Relaxed structures from a DFT study of F at the coincidence interface of Rh(111) with N-terminated WC-type TaN(0001)

They can include metastable forms and reference structures, such as a clean host or a free molecule. Learned potentials proposed many of the starting structures, and made any amorphous part.

A slab (FN52Rh95Ta39), relaxed in r2SCAN with the first 42 atoms held:
187
Lattice="10.7495 0 0 -5.3747 9.3093 0 0 0 33.78" pbc="T T F"
Ta 4.554 0.231 13.391
Ta 7.436 0.96 13.391
Ta -0.397 1.681 13.361
Ta 2.486 2.393 13.37
Ta 5.363 3.092 13.391
Ta 8.27 3.801 13.37
Ta 0.41 4.53 13.402
Ta 3.281 5.257 13.361
Ta 6.184 5.95 13.358
Ta -1.655 6.654 13.361
Ta 1.222 7.397 13.37
Ta 4.126 8.129 13.358
Ta -3.707 8.822 13.358
N 9.144 0.483 14.499
N 1.273 1.152 14.492
N 4.922 4.809 14.499
N -2.947 5.472 14.492
N 2.904 6.967 14.492
N 5.784 7.633 14.461
N -2.088 8.299 14.499
N 4.104 1.91 14.599
N 7.043 2.641 14.599
N -0.821 3.291 14.59
N 2.099 4.084 14.59
N -0.048 6.216 14.59
N 0.832 9.04 14.599
Rh 7.085 0.591 16.331
Rh 4.41 0.719 16.331
Rh 3.083 2.949 16.259
Rh 5.859 2.972 16.331
Rh 8.452 3.007 16.259
Rh 0.443 7.636 16.259
Rh 9.723 0.604 16.385
Rh 1.655 0.696 16.383
Rh 0.285 2.982 16.377
Rh 1.813 5.197 16.377
Rh 4.528 5.25 16.385
Rh -0.869 5.412 16.377
Rh 7.215 5.369 16.383
Rh 3.107 7.526 16.383
Rh 5.784 7.633 16.429
Rh -2.273 7.738 16.385
F 3.297 5.236 3.767
Ta 3.301 5.244 5.629
N 2.043 4.03 6.386
N 4.985 4.762 6.378
N 2.879 6.945 6.376
N 1.268 1.176 6.544
N 4.09 1.968 6.514
N -2.906 5.522 6.545
N 0.074 6.202 6.512
N 5.747 7.568 6.5
N -2.07 8.349 6.536
N 9.125 0.416 6.553
N 6.958 2.623 6.558
N -0.796 3.395 6.556
N 0.798 9.045 6.55
Ta 4.538 0.292 7.498
Ta -1.599 6.654 7.493
Ta -3.772 8.789 7.48
Ta 7.46 0.979 7.558
Ta -0.451 1.676 7.554
Ta 2.421 2.424 7.559
Ta 5.36 3.157 7.569
Ta 8.277 3.787 7.555
Ta 0.465 4.51 7.573
Ta 6.185 5.894 7.55
Ta 1.301 7.421 7.557
Ta 4.083 8.073 7.557
N 9.086 0.503 9.127
N 1.225 1.186 9.109
N 4.137 1.905 9.089
N 7.046 2.612 9.133
N -0.846 3.324 9.132
N 1.969 3.962 9.12
N 5.083 4.731 9.112
N -2.882 5.471 9.109
N -0.005 6.197 9.088
N 2.854 7.048 9.111
N 5.785 7.637 9.073
N -2.063 8.349 9.097
N 0.824 9.086 9.117
Ta 3.301 5.249 10.349
Ta 4.543 0.234 10.485
Ta 7.434 0.957 10.507
Ta -0.417 1.663 10.498
Ta 2.47 2.381 10.485
Ta 5.382 3.101 10.493
Ta 8.273 3.811 10.502
Ta 0.408 4.521 10.499
Ta 6.206 5.953 10.473
Ta -1.656 6.678 10.476
Ta 1.236 7.408 10.484
Ta 4.121 8.123 10.476
Ta -3.717 8.826 10.467
N 9.087 0.477 11.897
N 1.258 1.19 11.883
N 4.136 1.907 11.918
N 7.024 2.619 11.923
N -0.817 3.334 11.912
N 2.07 4.067 11.884
N 4.943 4.771 11.867
N -2.899 5.472 11.884
N -0.011 6.196 11.907
N 2.878 6.919 11.861
N 5.787 7.635 11.872
N -2.064 8.348 11.882
N 0.812 9.068 11.917
Rh 1.728 2.211 18.541
Rh 4.438 2.218 18.527
Rh 7.14 2.199 18.541
Rh -2.258 4.548 18.544
Rh 1.759 6.832 18.541
Rh 0.4 9.176 18.528
Rh -0.96 2.198 18.552
Rh 0.41 4.531 18.563
Rh 3.115 4.513 18.552
Rh 5.816 4.528 18.559
Rh 4.452 6.842 18.569
Rh -3.614 6.876 18.57
Rh -0.927 6.883 18.55
Rh -4.984 9.182 18.57
Rh -2.291 9.214 18.556
Rh 3.079 9.159 18.558
Rh 0.407 1.429 20.74
Rh 3.098 1.426 20.738
Rh 5.779 1.424 20.742
Rh 8.47 1.431 20.742
Rh 1.751 3.748 20.733
Rh 4.439 3.746 20.732
Rh -0.938 3.759 20.734
Rh 7.126 3.757 20.749
Rh -2.271 6.088 20.74
Rh 0.416 6.083 20.733
Rh 3.098 6.077 20.74
Rh -0.927 8.411 20.731
Rh 1.753 8.413 20.738
Rh 5.787 6.08 20.751
Rh -3.618 8.414 20.757
Rh 4.438 8.41 20.751
Rh 4.44 0.654 22.937
Rh 9.816 0.654 22.937
Rh 0.413 2.978 22.948
Rh 3.098 2.98 22.941
Rh -0.933 5.307 22.947
Rh 1.753 5.306 22.947
Rh 4.443 5.31 22.941
Rh 7.133 5.305 22.938
Rh -2.281 7.636 22.948
Rh 0.405 7.633 22.941
Rh 3.099 7.633 22.943
Rh 1.753 0.65 22.951
Rh 7.127 0.647 22.951
Rh 5.784 2.982 22.951
Rh 8.478 2.98 22.953
Rh 5.79 7.637 22.952
Rh -0.932 2.195 25.116
Rh 1.755 2.191 25.124
Rh 4.439 2.198 25.115
Rh 7.127 2.202 25.121
Rh -2.284 4.535 25.116
Rh 0.41 4.532 25.119
Rh 3.098 4.532 25.117
Rh 5.79 4.536 25.114
Rh -0.947 6.867 25.123
Rh 1.751 6.86 25.118
Rh 4.452 6.866 25.122
Rh 0.399 9.189 25.115
Rh 3.103 9.188 25.114
Rh -3.621 6.89 25.168
Rh -4.937 9.172 25.168
Rh -2.305 9.171 25.169
Rh 5.783 1.425 27.271
Rh 8.478 1.428 27.269
Rh 0.398 1.456 27.254
Rh 3.114 1.458 27.255
Rh -0.932 3.756 27.274
Rh 1.754 3.756 27.277
Rh 4.442 3.756 27.272
Rh 7.131 3.76 27.271
Rh -2.26 6.055 27.254
Rh 0.413 6.082 27.277
Rh 3.101 6.084 27.275
Rh 5.77 6.057 27.252
Rh -0.899 8.407 27.253
Rh 1.757 8.409 27.272
Rh 4.412 8.409 27.253

A slab (N52Rh96Ta39), relaxed in r2SCAN with the first 42 atoms held:
187
Lattice="10.7495 0 0 -5.3747 9.3093 0 0 0 33.78" pbc="T T F"
Ta 4.554 0.231 13.391
Ta 7.436 0.96 13.391
Ta -0.397 1.681 13.361
Ta 2.486 2.393 13.37
Ta 5.363 3.092 13.391
Ta 8.27 3.801 13.37
Ta 0.41 4.53 13.402
Ta 3.281 5.257 13.361
Ta 6.184 5.95 13.358
Ta -1.655 6.654 13.361
Ta 1.222 7.397 13.37
Ta 4.126 8.129 13.358
Ta -3.707 8.822 13.358
N 9.144 0.483 14.499
N 1.273 1.152 14.492
N 4.922 4.809 14.499
N -2.947 5.472 14.492
N 2.904 6.967 14.492
N 5.784 7.633 14.461
N -2.088 8.299 14.499
N 4.104 1.91 14.599
N 7.043 2.641 14.599
N -0.821 3.291 14.59
N 2.099 4.084 14.59
N -0.048 6.216 14.59
N 0.832 9.04 14.599
Rh 7.085 0.591 16.331
Rh 4.41 0.719 16.331
Rh 3.083 2.949 16.259
Rh 5.859 2.972 16.331
Rh 8.452 3.007 16.259
Rh 0.443 7.636 16.259
Rh 9.723 0.604 16.385
Rh 1.655 0.696 16.383
Rh 0.285 2.982 16.377
Rh 1.813 5.197 16.377
Rh 4.528 5.25 16.385
Rh -0.869 5.412 16.377
Rh 7.215 5.369 16.383
Rh 3.107 7.526 16.383
Rh 5.784 7.633 16.429
Rh -2.273 7.738 16.385
Ta 3.302 5.245 5.697
N 2.872 6.939 6.348
N 2.054 4.028 6.359
N 4.983 4.772 6.351
N 9.094 0.401 6.543
N 1.262 1.194 6.537
N 4.095 1.992 6.515
N 6.964 2.66 6.548
N -0.767 3.372 6.546
N -2.918 5.507 6.539
N 0.093 6.186 6.512
N 5.726 7.562 6.5
N -2.069 8.351 6.541
N 0.822 9.043 6.543
Ta 4.539 0.291 7.51
Ta -0.463 1.643 7.548
Ta -1.597 6.656 7.506
Ta -3.77 8.789 7.494
Ta 7.438 1.009 7.553
Ta 2.426 2.392 7.573
Ta 5.364 3.144 7.575
Ta 8.314 3.794 7.551
Ta 0.453 4.513 7.579
Ta 6.211 5.913 7.564
Ta 1.271 7.434 7.571
Ta 4.092 8.081 7.561
N 9.096 0.501 9.123
N 1.232 1.177 9.107
N 4.131 1.893 9.095
N 7.039 2.603 9.13
N -0.85 3.333 9.129
N 1.969 3.962 9.105
N 5.083 4.731 9.097
N -2.878 5.481 9.108
N -0.013 6.207 9.094
N 2.855 7.048 9.095
N 5.798 7.637 9.079
N -2.063 8.348 9.106
N 0.812 9.084 9.115
Ta 3.301 5.248 10.345
Ta 4.541 0.233 10.49
Ta 7.434 0.956 10.504
Ta -0.416 1.663 10.495
Ta 2.469 2.382 10.485
Ta 5.38 3.1 10.491
Ta 8.272 3.811 10.5
Ta 0.408 4.522 10.497
Ta 6.206 5.951 10.473
Ta -1.656 6.68 10.481
Ta 1.238 7.408 10.484
Ta 4.123 8.121 10.474
Ta -3.716 8.824 10.472
N 9.088 0.477 11.895
N 1.257 1.191 11.884
N 4.135 1.909 11.919
N 7.024 2.618 11.921
N -0.817 3.335 11.91
N 2.07 4.068 11.882
N 4.941 4.77 11.865
N -2.9 5.47 11.885
N -0.009 6.196 11.907
N 2.88 6.918 11.858
N 5.786 7.633 11.872
N -2.064 8.348 11.886
N 0.814 9.068 11.918
Rh 1.729 2.211 18.543
Rh 4.439 2.218 18.527
Rh 7.142 2.199 18.527
Rh -2.257 4.549 18.544
Rh 1.76 6.832 18.543
Rh 0.4 9.175 18.527
Rh -0.958 2.197 18.552
Rh 0.411 4.531 18.564
Rh 3.116 4.512 18.553
Rh 5.817 4.528 18.558
Rh 4.453 6.843 18.572
Rh -3.614 6.875 18.572
Rh -0.927 6.883 18.553
Rh -4.983 9.183 18.572
Rh -2.29 9.214 18.558
Rh 3.08 9.16 18.558
Rh 0.406 1.431 20.742
Rh 3.101 1.427 20.74
Rh 5.785 1.427 20.732
Rh 8.466 1.433 20.733
Rh 1.752 3.748 20.735
Rh 4.44 3.746 20.734
Rh -0.937 3.76 20.735
Rh 7.127 3.752 20.74
Rh -2.271 6.085 20.742
Rh 0.418 6.083 20.735
Rh 3.098 6.077 20.742
Rh -0.924 8.412 20.734
Rh 1.754 8.413 20.74
Rh 5.788 6.077 20.753
Rh -3.617 8.414 20.754
Rh 4.436 8.411 20.753
Rh 1.755 0.656 22.947
Rh 4.442 0.654 22.944
Rh 7.129 0.65 22.944
Rh 9.819 0.653 22.945
Rh 3.1 2.983 22.945
Rh 5.789 2.98 22.944
Rh 8.477 2.977 22.945
Rh 4.442 5.308 22.945
Rh 7.134 5.306 22.947
Rh -2.275 7.633 22.945
Rh 0.409 7.633 22.945
Rh 3.097 7.632 22.946
Rh 5.787 7.634 22.949
Rh 0.413 2.981 22.951
Rh -0.93 5.305 22.951
Rh 1.753 5.306 22.951
Rh -0.934 2.203 25.126
Rh 1.757 2.205 25.127
Rh 4.443 2.205 25.125
Rh 7.129 2.202 25.125
Rh -2.277 4.528 25.126
Rh 0.41 4.531 25.128
Rh 3.099 4.531 25.126
Rh 5.785 4.529 25.124
Rh -3.62 6.857 25.125
Rh -0.934 6.859 25.126
Rh 1.752 6.86 25.126
Rh 4.44 6.858 25.125
Rh -4.963 9.188 25.126
Rh -2.276 9.187 25.125
Rh 0.409 9.187 25.125
Rh 3.096 9.186 25.124
Rh 0.414 1.428 27.279
Rh 3.101 1.429 27.278
Rh 5.789 1.428 27.278
Rh 8.476 1.429 27.278
Rh -0.929 3.756 27.28
Rh 1.757 3.755 27.28
Rh 4.445 3.755 27.278
Rh 7.133 3.756 27.278
Rh -2.273 6.083 27.279
Rh 0.415 6.082 27.28
Rh 3.102 6.083 27.279
Rh 5.789 6.083 27.277
Rh -3.617 8.409 27.277
Rh -0.929 8.409 27.278
Rh 1.758 8.409 27.278
Rh 4.446 8.409 27.277

A slab (FN52Rh96Ta39), relaxed in r2SCAN with the first 42 atoms held:
188
Lattice="10.7495 0 0 -5.3747 9.3093 0 0 0 33.78" pbc="T T F"
Ta 4.554 0.231 13.391
Ta 7.436 0.96 13.391
Ta -0.397 1.681 13.361
Ta 2.486 2.393 13.37
Ta 5.363 3.092 13.391
Ta 8.27 3.801 13.37
Ta 0.41 4.53 13.402
Ta 3.281 5.257 13.361
Ta 6.184 5.95 13.358
Ta -1.655 6.654 13.361
Ta 1.222 7.397 13.37
Ta 4.126 8.129 13.358
Ta -3.707 8.822 13.358
N 9.144 0.483 14.499
N 1.273 1.152 14.492
N 4.922 4.809 14.499
N -2.947 5.472 14.492
N 2.904 6.967 14.492
N 5.784 7.633 14.461
N -2.088 8.299 14.499
N 4.104 1.91 14.599
N 7.043 2.641 14.599
N -0.821 3.291 14.59
N 2.099 4.084 14.59
N -0.048 6.216 14.59
N 0.832 9.04 14.599
Rh 7.085 0.591 16.331
Rh 4.41 0.719 16.331
Rh 3.083 2.949 16.259
Rh 5.859 2.972 16.331
Rh 8.452 3.007 16.259
Rh 0.443 7.636 16.259
Rh 9.723 0.604 16.385
Rh 1.655 0.696 16.383
Rh 0.285 2.982 16.377
Rh 1.813 5.197 16.377
Rh 4.528 5.25 16.385
Rh -0.869 5.412 16.377
Rh 7.215 5.369 16.383
Rh 3.107 7.526 16.383
Rh 5.784 7.633 16.429
Rh -2.273 7.738 16.385
N 9.09 0.481 6.506
N 1.235 1.196 6.505
N 4.129 1.912 6.512
N 7.023 2.629 6.512
N -0.832 3.346 6.51
N 2.061 4.06 6.51
N 4.956 4.776 6.506
N -2.899 5.494 6.505
N -0.004 6.209 6.51
N 2.889 6.925 6.505
N 5.783 7.641 6.499
N -2.072 8.358 6.506
N 0.822 9.074 6.512
Ta 4.545 0.235 7.522
Ta 7.437 0.954 7.522
Ta -0.419 1.67 7.516
Ta 2.474 2.383 7.52
Ta 5.368 3.099 7.522
Ta 8.264 3.819 7.52
Ta 0.408 4.532 7.526
Ta 3.301 5.247 7.517
Ta 6.196 5.965 7.511
Ta -1.657 6.68 7.517
Ta 1.237 7.396 7.52
Ta 4.13 8.114 7.511
Ta -3.725 8.829 7.511
N 9.09 0.477 9.094
N 1.241 1.191 9.093
N 4.134 1.904 9.101
N 7.023 2.618 9.101
N -0.828 3.338 9.1
N 2.061 4.053 9.1
N 4.954 4.764 9.094
N -2.897 5.48 9.093
N -0.003 6.197 9.1
N 2.886 6.918 9.093
N 5.785 7.633 9.087
N -2.065 8.348 9.094
N 0.822 9.067 9.101
Ta 4.545 0.234 10.485
Ta 7.437 0.95 10.485
Ta -0.413 1.668 10.476
Ta 2.48 2.384 10.48
Ta 5.371 3.097 10.485
Ta 8.265 3.811 10.48
Ta 0.41 4.53 10.49
Ta 3.3 5.248 10.476
Ta 6.196 5.959 10.468
Ta -1.658 6.674 10.476
Ta 1.233 7.396 10.48
Ta 4.129 8.114 10.468
Ta -3.721 8.827 10.468
N 9.09 0.48 11.883
N 1.254 1.194 11.875
N 4.136 1.909 11.909
N 7.026 2.614 11.909
N -0.822 3.335 11.899
N 2.061 4.061 11.899
N 4.952 4.764 11.883
N -2.901 5.467 11.876
N -0.01 6.194 11.899
N 2.876 6.93 11.876
N 5.784 7.633 11.864
N -2.064 8.347 11.883
N 0.817 9.068 11.909
Rh 1.729 2.212 18.543
Rh 4.44 2.218 18.527
Rh 7.143 2.199 18.527
Rh -2.256 4.549 18.543
Rh 1.761 6.832 18.543
Rh 0.4 9.176 18.527
Rh -0.958 2.198 18.552
Rh 0.411 4.531 18.57
Rh 3.117 4.513 18.553
Rh 5.818 4.529 18.557
Rh 4.454 6.843 18.571
Rh -3.613 6.876 18.571
Rh -0.926 6.883 18.553
Rh -4.983 9.183 18.57
Rh -2.29 9.215 18.557
Rh 3.08 9.159 18.556
Rh 0.407 1.431 20.741
Rh 3.105 1.426 20.741
Rh 5.786 1.428 20.736
Rh 8.466 1.434 20.734
Rh 1.754 3.748 20.734
Rh 4.442 3.745 20.734
Rh -0.937 3.76 20.735
Rh 7.126 3.752 20.741
Rh -2.27 6.086 20.741
Rh 0.419 6.085 20.735
Rh 3.1 6.077 20.741
Rh -0.923 8.415 20.734
Rh 1.755 8.416 20.741
Rh 5.789 6.077 20.752
Rh -3.615 8.416 20.752
Rh 4.437 8.412 20.752
Rh 1.757 0.658 22.945
Rh 4.444 0.656 22.949
Rh 7.13 0.652 22.949
Rh 9.819 0.655 22.943
Rh 3.098 2.986 22.94
Rh 5.79 2.98 22.949
Rh 8.481 2.981 22.94
Rh 4.443 5.308 22.943
Rh 7.135 5.306 22.945
Rh -2.273 7.635 22.943
Rh 0.41 7.63 22.939
Rh 3.098 7.633 22.945
Rh 5.788 7.636 22.946
Rh 0.414 2.981 22.954
Rh -0.93 5.307 22.954
Rh 1.756 5.309 22.954
Rh -0.936 2.204 25.124
Rh 1.763 2.206 25.123
Rh 4.456 2.2 25.146
Rh 7.12 2.197 25.144
Rh -2.278 4.526 25.124
Rh 0.412 4.533 25.122
Rh 3.104 4.529 25.123
Rh 5.787 4.529 25.12
Rh -3.618 6.858 25.121
Rh -0.931 6.865 25.122
Rh 1.752 6.866 25.123
Rh 4.441 6.86 25.121
Rh -4.961 9.189 25.121
Rh -2.272 9.189 25.121
Rh 0.41 9.201 25.146
Rh 3.096 9.189 25.121
Rh 0.416 1.428 27.276
Rh 3.084 1.432 27.273
Rh 5.79 1.429 27.339
Rh 8.497 1.43 27.272
Rh -0.924 3.76 27.275
Rh 1.755 3.759 27.275
Rh 4.436 3.772 27.272
Rh 7.145 3.774 27.273
Rh -2.272 6.085 27.275
Rh 0.417 6.08 27.275
Rh 3.104 6.085 27.275
Rh 5.791 6.089 27.273
Rh -3.619 8.41 27.273
Rh -0.936 8.394 27.272
Rh 1.768 8.394 27.274
Rh 4.451 8.409 27.273
F 5.831 1.449 29.275

A slab (FN52Rh96Ta39), relaxed in r2SCAN with the first 42 atoms held:
188
Lattice="10.7495 0 0 -5.3747 9.3093 0 0 0 33.78" pbc="T T F"
Ta 4.554 0.231 13.391
Ta 7.436 0.96 13.391
Ta -0.397 1.681 13.361
Ta 2.486 2.393 13.37
Ta 5.363 3.092 13.391
Ta 8.27 3.801 13.37
Ta 0.41 4.53 13.402
Ta 3.281 5.257 13.361
Ta 6.184 5.95 13.358
Ta -1.655 6.654 13.361
Ta 1.222 7.397 13.37
Ta 4.126 8.129 13.358
Ta -3.707 8.822 13.358
N 9.144 0.483 14.499
N 1.273 1.152 14.492
N 4.922 4.809 14.499
N -2.947 5.472 14.492
N 2.904 6.967 14.492
N 5.784 7.633 14.461
N -2.088 8.299 14.499
N 4.104 1.91 14.599
N 7.043 2.641 14.599
N -0.821 3.291 14.59
N 2.099 4.084 14.59
N -0.048 6.216 14.59
N 0.832 9.04 14.599
Rh 7.085 0.591 16.331
Rh 4.41 0.719 16.331
Rh 3.083 2.949 16.259
Rh 5.859 2.972 16.331
Rh 8.452 3.007 16.259
Rh 0.443 7.636 16.259
Rh 9.723 0.604 16.385
Rh 1.655 0.696 16.383
Rh 0.285 2.982 16.377
Rh 1.813 5.197 16.377
Rh 4.528 5.25 16.385
Rh -0.869 5.412 16.377
Rh 7.215 5.369 16.383
Rh 3.107 7.526 16.383
Rh 5.784 7.633 16.429
Rh -2.273 7.738 16.385
F 4.121 8.118 3.766
Ta 4.13 8.111 5.629
N 9.08 0.497 6.384
N 2.873 6.891 6.379
N 5.818 7.627 6.369
N 1.2 1.123 6.506
N 4.133 1.903 6.543
N 2.096 4.038 6.549
N 4.919 4.832 6.508
N -2.076 8.382 6.545
N 0.9 9.066 6.514
N 7.001 2.597 6.551
N -0.797 3.276 6.558
N -2.962 5.488 6.551
N 0.035 6.255 6.557
Ta 4.601 0.209 7.498
Ta 2.429 2.343 7.493
Ta 5.364 3.156 7.497
Ta -3.734 8.759 7.547
Ta 7.501 0.977 7.563
Ta -0.465 1.626 7.564
Ta 8.287 3.844 7.557
Ta 0.376 4.535 7.561
Ta 3.25 5.286 7.556
Ta 6.188 6.021 7.556
Ta -1.64 6.646 7.554
Ta 1.297 7.374 7.565
N 9.057 0.604 9.116
N 1.24 1.194 9.081
N 4.134 1.904 9.105
N 7.024 2.637 9.117
N -0.833 3.363 9.133
N 2.045 4.048 9.116
N 4.957 4.765 9.083
N -2.873 5.472 9.126
N -0.022 6.183 9.133
N 2.794 6.827 9.112
N 5.914 7.598 9.103
N -2.05 8.339 9.109
N 0.821 9.066 9.089
Ta 4.129 8.114 10.342
Ta 4.547 0.237 10.486
Ta 7.44 0.962 10.49
Ta -0.421 1.676 10.484
Ta 2.482 2.382 10.48
Ta 5.368 3.096 10.485
Ta 8.263 3.817 10.502
Ta 0.406 4.525 10.512
Ta 3.289 5.245 10.481
Ta 6.206 5.962 10.476
Ta -1.65 6.674 10.498
Ta 1.231 7.386 10.488
Ta -3.712 8.82 10.472
N 5.773 7.639 11.848
N 9.092 0.469 11.869
N 1.257 1.196 11.884
N 4.136 1.909 11.909
N 7.021 2.614 11.918
N -0.825 3.332 11.912
N 2.064 4.057 11.907
N 4.951 4.762 11.891
N -2.903 5.471 11.89
N -0.005 6.193 11.912
N 2.886 6.935 11.861
N -2.061 8.353 11.891
N 0.816 9.07 11.918
Rh 1.731 2.213 18.543
Rh 4.441 2.22 18.526
Rh 7.145 2.202 18.526
Rh -2.255 4.551 18.543
Rh 1.762 6.834 18.543
Rh 0.402 9.178 18.526
Rh -0.956 2.199 18.552
Rh 0.413 4.533 18.564
Rh 3.118 4.515 18.553
Rh 5.819 4.531 18.558
Rh 4.455 6.845 18.572
Rh -3.612 6.878 18.572
Rh -0.924 6.885 18.552
Rh -4.981 9.185 18.572
Rh -2.288 9.216 18.558
Rh 3.082 9.162 18.558
Rh 0.409 1.435 20.742
Rh 3.105 1.431 20.74
Rh 5.789 1.432 20.732
Rh 8.47 1.438 20.733
Rh -0.933 3.764 20.735
Rh 1.755 3.753 20.735
Rh 4.444 3.75 20.733
Rh 7.131 3.756 20.74
Rh -2.268 6.089 20.741
Rh 0.421 6.087 20.735
Rh 3.102 6.08 20.742
Rh -0.921 8.416 20.733
Rh 1.757 8.417 20.74
Rh 5.792 6.081 20.753
Rh -3.613 8.418 20.753
Rh 4.44 8.415 20.753
Rh 1.76 0.661 22.946
Rh 4.447 0.66 22.943
Rh 7.134 0.656 22.943
Rh 9.824 0.658 22.944
Rh 3.105 2.988 22.944
Rh 5.794 2.985 22.943
Rh 8.481 2.983 22.944
Rh 4.447 5.314 22.944
Rh 7.138 5.311 22.946
Rh -2.271 7.639 22.944
Rh 0.414 7.639 22.944
Rh 3.102 7.638 22.946
Rh 5.792 7.64 22.948
Rh 0.418 2.987 22.951
Rh -0.925 5.31 22.95
Rh 1.758 5.312 22.95
Rh -0.928 2.21 25.126
Rh 1.762 2.212 25.126
Rh 4.449 2.211 25.124
Rh 7.135 2.209 25.124
Rh -2.271 4.535 25.125
Rh 0.416 4.538 25.128
Rh 3.104 4.538 25.126
Rh 5.791 4.536 25.123
Rh -3.614 6.864 25.124
Rh -0.928 6.866 25.125
Rh 1.757 6.867 25.125
Rh 4.446 6.865 25.124
Rh -4.958 9.194 25.125
Rh -2.27 9.194 25.124
Rh 0.414 9.193 25.124
Rh 3.102 9.193 25.124
Rh 0.42 1.435 27.278
Rh 3.107 1.436 27.278
Rh 5.795 1.435 27.278
Rh 8.483 1.436 27.277
Rh -0.923 3.764 27.28
Rh 1.763 3.762 27.28
Rh 4.451 3.762 27.277
Rh 7.14 3.763 27.278
Rh -2.267 6.09 27.278
Rh 0.421 6.089 27.28
Rh 3.108 6.09 27.278
Rh 5.795 6.091 27.276
Rh -3.611 8.416 27.276
Rh -0.923 8.416 27.277
Rh 1.764 8.416 27.278
Rh 4.452 8.416 27.276
